Relaxed structures from a DFT study of interstitial Ti at the Frank partial of interstitial type in Si (Fd-3m)

They can include metastable forms and reference structures, such as a clean host or a free molecule. Learned potentials proposed many of the starting structures, and made any amorphous part.

The defect in the dipole's cell (Si624Ti), relaxed in r2SCAN:
625
Lattice="20.0514 -20.3168 -0.0005 20.2121 20.3168 -0.0013 0 0 15.3992" pbc="T T T"
Si 25.357 -12.405 0.018
Si 18.645 -9.764 0.017
Si 14.135 -9.131 0.002
Si 20.89 -9.027 0.036
Si 14.141 -6.747 0.041
Si 25.583 6.798 0.032
Si 18.805 9.019 0.036
Si 21.053 9.769 0.014
Si 14.336 12.396 0.02
Si 25.37 -10.064 0.053
Si 27.655 -9.542 0.096
Si 27.648 -7.165 0.108
Si 20.904 -6.682 0.073
Si 29.922 -6.619 0.108
Si 23.178 -6.013 0.092
Si 16.374 -5.888 0.064
Si 29.941 -4.244 0.128
Si 23.203 -3.649 0.129
Si 16.382 -3.511 0.113
Si 25.477 -2.975 0.146
Si 11.798 -2.803 0.118
Si 18.658 -2.738 0.122
Si 21.046 2.745 0.117
Si 28.028 3.035 0.065
Si 23.33 3.523 0.108
Si 16.459 3.603 0.133
Si 23.35 5.907 0.061
Si 16.504 5.979 0.095
Si 9.781 6.554 0.128
Si 18.784 6.667 0.073
Si 12.047 7.132 0.114
Si 12.044 9.511 0.096
Si 14.326 10.052 0.056
Si 25.35 -0.585 0.232
Si 18.705 -0.366 0.183
Si 20.977 0.372 0.181
Si 14.171 2.894 0.163
Si 9.76 4.16 0.174
Si 14.174 0.474 0.275
Si 11.912 -0.291 0.424
Si 27.575 0.05 0.444
Si 8.29 -1.333 1.472
Si 6.003 -1.132 1.599
Si 31.406 1.434 1.595
Si 33.704 -1.117 1.679
Si 5.945 1.128 1.657
Si 33.682 1.15 1.658
Si 3.833 1.954 1.744
Si 37.798 1.984 1.749
Si 22.074 18.35 1.737
Si 19.732 -19.147 1.76
Si 17.56 -15.991 1.845
Si 6.382 -4.758 1.841
Si 8.501 -3.626 1.84
Si 35.822 -1.94 1.751
Si 31.211 3.775 1.848
Si 33.345 4.837 1.845
Si 22.125 16.008 1.836
Si 19.925 19.159 1.759
Si 24.116 -16.064 1.872
Si 19.756 -15.205 1.86
Si 26.443 -13.258 1.943
Si 13.102 -13.156 1.871
Si 19.754 -12.875 1.9
Si 15.284 -12.208 1.891
Si 21.988 -12.154 1.92
Si 15.281 -9.852 1.927
Si 10.818 -9.54 1.892
Si 17.508 -9.012 1.946
Si 10.858 -7.169 1.887
Si 33.323 -4.735 1.902
Si 35.616 -4.244 1.873
Si 6.362 4.735 1.899
Si 28.874 7.27 1.888
Si 22.204 9.029 1.941
Si 28.892 9.636 1.889
Si 24.431 9.892 1.919
Si 17.705 12.154 1.919
Si 24.433 12.25 1.884
Si 19.94 12.883 1.897
Si 26.614 13.235 1.865
Si 13.251 13.253 1.945
Si 19.931 15.215 1.857
Si 28.742 -10.453 2.026
Si 22.005 -9.821 1.959
Si 24.281 -9.204 1.982
Si 31.005 -7.519 2.034
Si 24.295 -6.846 2.014
Si 17.518 -6.651 1.986
Si 26.577 -6.239 2.038
Si 12.981 -6.013 1.97
Si 19.778 -5.887 2.004
Si 12.967 -3.582 2.034
Si 19.805 -3.523 2.043
Si 15.229 -2.73 2.047
Ti 28.845 1.443 1.98
Si 24.505 2.731 2.023
Si 19.895 3.526 2.039
Si 26.746 3.652 1.982
Si 19.929 5.891 2
Si 26.76 6.079 1.954
Si 13.115 6.201 2.043
Si 22.193 6.665 1.979
Si 15.395 6.824 2.017
Si 8.697 7.487 2.038
Si 15.414 9.188 1.983
Si 17.689 9.818 1.958
Si 10.96 10.424 2.026
Si 26.6 -3.841 2.071
Si 28.918 -3.334 2.103
Si 22.09 -2.804 2.059
Si 22.105 -0.423 2.115
Si 17.57 0.423 2.118
Si 17.604 2.799 2.061
Si 10.794 3.155 2.133
Si 13.075 3.796 2.079
Si 15.304 -0.337 2.173
Si 24.366 0.324 2.162
Si 10.873 0.719 2.425
Si 28.882 -1.017 2.57
Si 8.819 -0.065 3.335
Si 5.024 -1.921 3.546
Si 30.851 0.074 3.461
Si 32.538 -1.587 3.611
Si 7.144 1.597 3.577
Si 34.648 1.963 3.598
Si 20.746 -18.344 3.69
Si 2.867 -1.157 3.652
Si 36.822 -1.14 3.678
Si 2.832 1.155 3.669
Si 36.798 1.175 3.668
Si 18.911 18.356 3.688
Si 20.829 -16.002 3.781
Si 23.047 -15.267 3.8
Si 16.476 -15.217 3.777
Si 23.079 -12.955 3.842
Si 16.438 -12.896 3.815
Si 18.649 -12.098 3.83
Si 11.982 -10.169 3.82
Si 9.708 -6.523 3.803
Si 5.177 -4.209 3.757
Si 9.725 -4.136 3.789
Si 32.241 -3.882 3.826
Si 7.446 3.88 3.82
Si 34.518 4.256 3.768
Si 30.008 4.354 3.785
Si 30.054 6.7 3.815
Si 32.172 7.804 3.804
Si 25.591 9.186 3.846
Si 27.744 10.273 3.817
Si 21.053 12.11 3.825
Si 27.786 12.634 3.796
Si 23.264 12.922 3.806
Si 16.613 12.959 3.842
Si 23.222 15.244 3.767
Si 16.637 15.275 3.801
Si 18.853 16.012 3.778
Si 25.359 -12.402 3.869
Si 25.373 -10.061 3.906
Si 18.648 -9.76 3.869
Si 27.658 -9.537 3.949
Si 14.136 -9.128 3.856
Si 20.894 -9.021 3.888
Si 14.143 -6.745 3.893
Si 20.913 -6.674 3.925
Si 23.188 -6 3.943
Si 16.375 -5.886 3.916
Si 28.018 2.97 3.894
Si 23.342 3.518 3.941
Si 23.352 5.904 3.901
Si 16.504 5.979 3.944
Si 18.784 6.667 3.922
Si 25.586 6.79 3.877
Si 18.805 9.019 3.885
Si 12.044 9.512 3.949
Si 21.054 9.768 3.863
Si 14.325 10.053 3.906
Si 14.336 12.398 3.872
Si 27.655 -7.158 3.965
Si 29.928 -6.606 3.986
Si 29.939 -4.225 4.04
Si 23.222 -3.632 3.977
Si 16.384 -3.51 3.965
Si 25.502 -2.938 4.005
Si 11.798 -2.803 3.969
Si 18.66 -2.737 3.973
Si 18.707 -0.366 4.037
Si 20.98 0.372 4.033
Si 21.055 2.744 3.963
Si 14.171 2.893 4.013
Si 16.459 3.603 3.983
Si 9.759 4.16 4.024
Si 9.781 6.555 3.978
Si 12.047 7.133 3.965
Si 25.5 -0.541 4.092
Si 14.174 0.474 4.125
Si 27.767 0.098 4.24
Si 11.912 -0.291 4.274
Si 8.287 -1.333 5.323
Si 5.999 -1.132 5.449
Si 31.381 1.387 5.392
Si 33.72 -1.099 5.548
Si 5.942 1.129 5.507
Si 33.666 1.165 5.497
Si 19.735 -19.147 5.613
Si 35.828 -1.941 5.607
Si 3.83 1.954 5.596
Si 37.801 1.984 5.604
Si 22.073 18.351 5.587
Si 19.924 19.159 5.61
Si 24.117 -16.065 5.722
Si 17.563 -15.99 5.697
Si 19.758 -15.203 5.711
Si 13.095 -13.181 5.726
Si 15.276 -12.216 5.745
Si 10.812 -9.549 5.743
Si 10.856 -7.175 5.739
Si 6.38 -4.756 5.692
Si 35.619 -4.244 5.725
Si 8.499 -3.626 5.691
Si 31.185 3.697 5.679
Si 6.362 4.735 5.748
Si 33.31 4.807 5.697
Si 28.848 7.251 5.741
Si 28.887 9.622 5.744
Si 24.433 12.249 5.734
Si 19.939 12.883 5.746
Si 26.612 13.236 5.716
Si 19.931 15.215 5.706
Si 22.124 16.009 5.686
Si 26.444 -13.258 5.793
Si 19.758 -12.872 5.751
Si 21.992 -12.149 5.77
Si 15.279 -9.859 5.778
Si 22.011 -9.814 5.809
Si 24.287 -9.192 5.832
Si 17.507 -9.013 5.798
Si 17.52 -6.652 5.837
Si 12.979 -6.017 5.821
Si 33.325 -4.732 5.756
Si 26.772 3.584 5.838
Si 19.93 5.891 5.847
Si 26.75 6.038 5.796
Si 22.196 6.662 5.824
Si 22.205 9.027 5.789
Si 15.415 9.188 5.833
Si 17.69 9.818 5.807
Si 24.431 9.89 5.768
Si 17.705 12.154 5.769
Si 13.252 13.255 5.798
Si 28.744 -10.452 5.878
Si 31.007 -7.521 5.897
Si 24.307 -6.83 5.865
Si 26.588 -6.215 5.89
Si 19.782 -5.884 5.853
Si 26.622 -3.809 5.922
Si 12.966 -3.584 5.884
Si 19.812 -3.52 5.893
Si 22.1 -2.798 5.906
Si 15.227 -2.731 5.897
Si 24.502 2.725 5.863
Si 17.607 2.798 5.909
Si 19.899 3.526 5.885
Si 13.075 3.796 5.928
Si 13.115 6.201 5.893
Si 15.395 6.824 5.866
Si 8.697 7.487 5.889
Si 10.962 10.422 5.882
Si 28.902 -3.172 5.982
Si 22.134 -0.42 5.956
Si 15.303 -0.338 6.023
Si 24.408 0.328 5.994
Si 17.569 0.422 5.968
Si 10.795 3.155 5.983
Si 28.822 -0.743 6.272
Si 10.872 0.72 6.274
Si 8.818 -0.063 7.183
Si 30.84 0.093 7.239
Si 5.019 -1.919 7.397
Si 7.143 1.598 7.426
Si 34.642 1.952 7.441
Si 20.742 -18.344 7.545
Si 32.515 -1.575 7.464
Si 2.861 -1.157 7.505
Si 36.827 -1.14 7.534
Si 2.829 1.155 7.522
Si 36.794 1.174 7.52
Si 18.913 18.355 7.541
Si 20.831 -16.002 7.631
Si 23.048 -15.266 7.65
Si 16.469 -15.22 7.626
Si 5.174 -4.207 7.606
Si 9.724 -4.137 7.638
Si 29.971 4.187 7.636
Si 34.51 4.246 7.614
Si 32.128 7.739 7.649
Si 27.784 12.633 7.647
Si 23.22 15.245 7.616
Si 18.854 16.012 7.628
Si 23.081 -12.954 7.692
Si 16.439 -12.898 7.665
Si 25.361 -12.399 7.718
Si 18.65 -12.096 7.68
Si 11.958 -10.214 7.667
Si 18.653 -9.756 7.718
Si 14.119 -9.153 7.704
Si 20.901 -9.011 7.737
Si 14.134 -6.762 7.741
Si 9.707 -6.524 7.653
Si 32.24 -3.87 7.676
Si 7.446 3.879 7.67
Si 29.994 6.579 7.652
Si 25.585 6.779 7.721
Si 18.805 9.019 7.734
Si 25.592 9.178 7.692
Si 21.054 9.767 7.711
Si 27.742 10.271 7.667
Si 21.052 12.11 7.674
Si 14.337 12.397 7.723
Si 23.262 12.924 7.654
Si 16.615 12.958 7.693
Si 16.639 15.273 7.653
Si 25.375 -10.057 7.755
Si 27.66 -9.531 7.798
Si 27.655 -7.15 7.812
Si 20.924 -6.661 7.774
Si 29.921 -6.575 7.829
Si 23.203 -5.977 7.792
Si 16.369 -5.895 7.765
Si 23.244 -3.601 7.829
Si 16.381 -3.515 7.814
Si 11.797 -2.804 7.818
Si 18.66 -2.739 7.821
Si 21.057 2.745 7.81
Si 27.917 2.814 7.798
Si 23.344 3.519 7.79
Si 16.461 3.603 7.832
Si 23.349 5.903 7.751
Si 16.505 5.979 7.794
Si 9.782 6.554 7.828
Si 18.785 6.667 7.77
Si 12.048 7.13 7.816
Si 12.045 9.508 7.8
Si 14.326 10.052 7.757
Si 29.932 -4.179 7.872
Si 25.531 -2.896 7.855
Si 18.714 -0.367 7.88
Si 20.992 0.372 7.873
Si 14.172 2.893 7.861
Si 9.759 4.159 7.874
Si 25.526 -0.473 7.96
Si 14.171 0.474 7.974
Si 11.91 -0.291 8.123
Si 27.79 0.29 8.122
Si 8.289 -1.331 9.171
Si 31.368 1.362 9.233
Si 6.002 -1.131 9.298
Si 33.655 1.157 9.341
Si 33.715 -1.106 9.394
Si 5.942 1.129 9.357
Si 3.831 1.955 9.446
Si 22.067 18.351 9.441
Si 19.725 -19.147 9.467
Si 17.561 -15.992 9.544
Si 6.378 -4.754 9.54
Si 8.498 -3.624 9.539
Si 35.824 -1.942 9.459
Si 37.789 1.981 9.46
Si 31.19 3.668 9.543
Si 33.308 4.799 9.546
Si 22.124 16.009 9.536
Si 19.917 19.158 9.467
Si 24.118 -16.064 9.571
Si 19.756 -15.203 9.559
Si 26.445 -13.258 9.642
Si 13.085 -13.191 9.57
Si 19.759 -12.872 9.599
Si 15.269 -12.221 9.59
Si 21.993 -12.147 9.619
Si 15.276 -9.865 9.625
Si 10.811 -9.558 9.59
Si 17.504 -9.015 9.645
Si 10.855 -7.181 9.586
Si 33.325 -4.73 9.603
Si 35.619 -4.245 9.575
Si 6.362 4.735 9.598
Si 28.845 7.228 9.586
Si 22.204 9.026 9.638
Si 28.89 9.608 9.587
Si 24.429 9.891 9.612
Si 17.706 12.154 9.62
Si 24.431 12.25 9.58
Si 19.94 12.882 9.597
Si 26.609 13.24 9.563
Si 13.25 13.258 9.646
Si 19.931 15.215 9.557
Si 28.744 -10.452 9.725
Si 22.013 -9.813 9.658
Si 24.288 -9.189 9.681
Si 31.003 -7.514 9.733
Si 24.308 -6.826 9.714
Si 17.519 -6.654 9.685
Si 26.589 -6.212 9.738
Si 12.977 -6.022 9.669
Si 19.781 -5.883 9.701
Si 12.965 -3.587 9.732
Si 19.811 -3.52 9.741
Si 15.226 -2.733 9.745
Si 24.482 2.741 9.734
Si 19.902 3.526 9.735
Si 26.742 3.603 9.713
Si 19.929 5.89 9.697
Si 26.732 6.047 9.659
Si 13.117 6.198 9.742
Si 22.194 6.661 9.675
Si 15.396 6.824 9.717
Si 8.698 7.487 9.737
Si 15.416 9.188 9.683
Si 17.69 9.817 9.658
Si 10.96 10.427 9.725
Si 26.623 -3.804 9.771
Si 28.901 -3.162 9.831
Si 22.099 -2.793 9.756
Si 22.122 -0.416 9.809
Si 17.568 0.421 9.81
Si 17.608 2.798 9.758
Si 10.795 3.154 9.832
Si 13.076 3.794 9.777
Si 15.302 -0.339 9.868
Si 24.389 0.343 9.853
Si 28.809 -0.718 10.143
Si 10.873 0.719 10.123
Si 8.819 -0.064 11.033
Si 30.832 0.094 11.104
Si 5.023 -1.919 11.245
Si 32.506 -1.575 11.314
Si 7.146 1.597 11.275
Si 34.613 1.945 11.297
Si 20.741 -18.344 11.394
Si 2.867 -1.157 11.352
Si 36.806 -1.141 11.393
Si 2.829 1.155 11.371
Si 36.772 1.174 11.376
Si 18.898 18.356 11.398
Si 20.83 -16.002 11.479
Si 23.048 -15.267 11.498
Si 16.47 -15.222 11.472
Si 23.08 -12.955 11.54
Si 16.437 -12.899 11.509
Si 18.649 -12.097 11.526
Si 11.958 -10.213 11.516
Si 9.706 -6.523 11.499
Si 5.175 -4.207 11.456
Si 9.724 -4.136 11.486
Si 32.241 -3.871 11.525
Si 7.446 3.879 11.519
Si 29.971 4.188 11.487
Si 34.513 4.242 11.461
Si 29.996 6.581 11.503
Si 32.129 7.741 11.495
Si 25.586 9.192 11.542
Si 27.741 10.273 11.507
Si 21.053 12.109 11.524
Si 27.783 12.635 11.489
Si 23.264 12.921 11.503
Si 16.614 12.959 11.543
Si 23.222 15.244 11.465
Si 16.638 15.274 11.503
Si 18.853 16.012 11.479
Si 25.36 -12.401 11.567
Si 25.373 -10.06 11.602
Si 18.651 -9.757 11.566
Si 27.659 -9.536 11.645
Si 14.119 -9.153 11.552
Si 20.899 -9.014 11.585
Si 14.134 -6.762 11.59
Si 20.92 -6.664 11.623
Si 23.198 -5.981 11.641
Si 16.368 -5.895 11.613
Si 23.343 5.908 11.608
Si 16.505 5.978 11.644
Si 18.786 6.666 11.621
Si 25.572 6.799 11.576
Si 18.806 9.018 11.585
Si 12.045 9.507 11.643
Si 21.054 9.767 11.562
Si 14.326 10.054 11.606
Si 14.335 12.4 11.572
Si 27.653 -7.156 11.658
Si 29.919 -6.585 11.667
Si 29.934 -4.194 11.708
Si 23.236 -3.605 11.679
Si 16.379 -3.516 11.662
Si 25.523 -2.903 11.703
Si 11.797 -2.804 11.667
Si 18.656 -2.74 11.669
Si 18.699 -0.367 11.727
Si 20.969 0.374 11.719
Si 21.049 2.747 11.668
Si 27.906 2.825 11.657
Si 14.172 2.892 11.711
Si 23.335 3.524 11.659
Si 16.461 3.602 11.681
Si 9.76 4.159 11.723
Si 9.782 6.554 11.677
Si 12.048 7.13 11.662
Si 25.502 -0.481 11.808
Si 14.174 0.473 11.823
Si 11.912 -0.292 11.972
Si 27.752 0.291 11.992
Si 8.29 -1.332 13.02
Si 6.003 -1.132 13.148
Si 31.315 1.37 13.127
Si 5.945 1.129 13.206
Si 33.609 1.16 13.2
Si 19.725 -19.147 13.315
Si 35.79 -1.934 13.32
Si 33.67 -1.102 13.265
Si 3.833 1.954 13.294
Si 37.787 1.982 13.305
Si 22.074 18.35 13.286
Si 19.926 19.159 13.309
Si 24.117 -16.065 13.421
Si 17.562 -15.992 13.391
Si 19.757 -15.205 13.407
Si 13.096 -13.179 13.414
Si 19.755 -12.875 13.447
Si 15.277 -12.216 13.436
Si 10.812 -9.548 13.437
Si 10.855 -7.174 13.433
Si 6.38 -4.756 13.389
Si 35.616 -4.242 13.424
Si 8.5 -3.626 13.389
Si 31.198 3.696 13.394
Si 6.362 4.734 13.447
Si 33.318 4.811 13.389
Si 28.846 7.253 13.429
Si 28.886 9.625 13.43
Si 24.432 12.252 13.433
Si 19.94 12.882 13.446
Si 26.612 13.237 13.412
Si 19.931 15.214 13.406
Si 22.125 16.008 13.386
Si 26.444 -13.259 13.491
Si 21.989 -12.152 13.467
Si 15.278 -9.86 13.473
Si 22.008 -9.818 13.507
Si 24.283 -9.199 13.529
Si 17.506 -9.014 13.493
Si 17.517 -6.654 13.533
Si 12.978 -6.018 13.518
Si 33.324 -4.727 13.454
Si 26.73 6.069 13.503
Si 22.193 6.665 13.532
Si 22.204 9.029 13.491
Si 15.415 9.187 13.532
Si 17.69 9.817 13.507
Si 24.429 9.894 13.467
Si 17.706 12.153 13.469
Si 13.248 13.259 13.497
Si 28.742 -10.454 13.574
Si 31.005 -7.528 13.571
Si 24.298 -6.838 13.562
Si 26.581 -6.23 13.585
Si 19.777 -5.887 13.55
Si 26.61 -3.827 13.614
Si 12.965 -3.585 13.581
Si 19.805 -3.524 13.59
Si 22.09 -2.8 13.605
Si 15.227 -2.732 13.595
Si 22.091 -0.419 13.65
Si 24.489 2.735 13.597
Si 17.603 2.798 13.609
Si 19.894 3.527 13.589
Si 26.749 3.636 13.56
Si 13.076 3.796 13.627
Si 19.929 5.891 13.551
Si 13.116 6.2 13.592
Si 15.396 6.823 13.566
Si 8.697 7.486 13.587
Si 10.961 10.418 13.569
Si 28.897 -3.208 13.659
Si 15.302 -0.338 13.721
Si 24.344 0.331 13.683
Si 17.568 0.422 13.664
Si 10.795 3.154 13.682
Si 28.749 -0.791 14.005
Si 10.874 0.719 13.973
Si 8.82 -0.065 14.883
Si 30.727 0.113 15.008
Si 5.024 -1.921 15.095
Si 7.146 1.597 15.125
Si 34.615 1.957 15.13
Si 20.746 -18.344 15.239
Si 32.442 -1.555 15.184
Si 2.868 -1.158 15.202
Si 36.824 -1.139 15.228
Si 2.833 1.154 15.218
Si 36.774 1.176 15.222
Si 18.912 18.356 15.238
Si 20.829 -16.003 15.329
Si 23.046 -15.268 15.349
Si 16.475 -15.22 15.321
Si 5.177 -4.21 15.306
Si 9.726 -4.135 15.336
Si 34.517 4.253 15.307
Si 30.03 4.357 15.324
Si 30.052 6.699 15.342
Si 32.173 7.802 15.341
Si 27.786 12.636 15.341
Si 23.222 15.244 15.316
Si 18.853 16.012 15.327
Si 23.077 -12.956 15.39
Si 16.436 -12.899 15.359
Si 18.647 -12.102 15.376
Si 11.978 -10.17 15.365
Si 9.709 -6.522 15.35
Si 32.238 -3.868 15.377
Si 7.446 3.88 15.369
Si 25.591 9.193 15.395
Si 27.745 10.275 15.361
Si 21.053 12.111 15.374
Si 23.264 12.923 15.355
Si 16.614 12.959 15.391
Si 16.637 15.274 15.351
